Relaxed crystal structures

TbRh2Sn (I4/mmm), relaxed in r2SCAN:
{"group": "I4/mmm", "cell": {"a": 4.507, "c": 7.123}, "sites": [["Tb", "2a", 0, 0, 0], ["Rh", "4d", 0, 0.5, 0.25], ["Sn", "2b", 0, 0, 0.5]]}
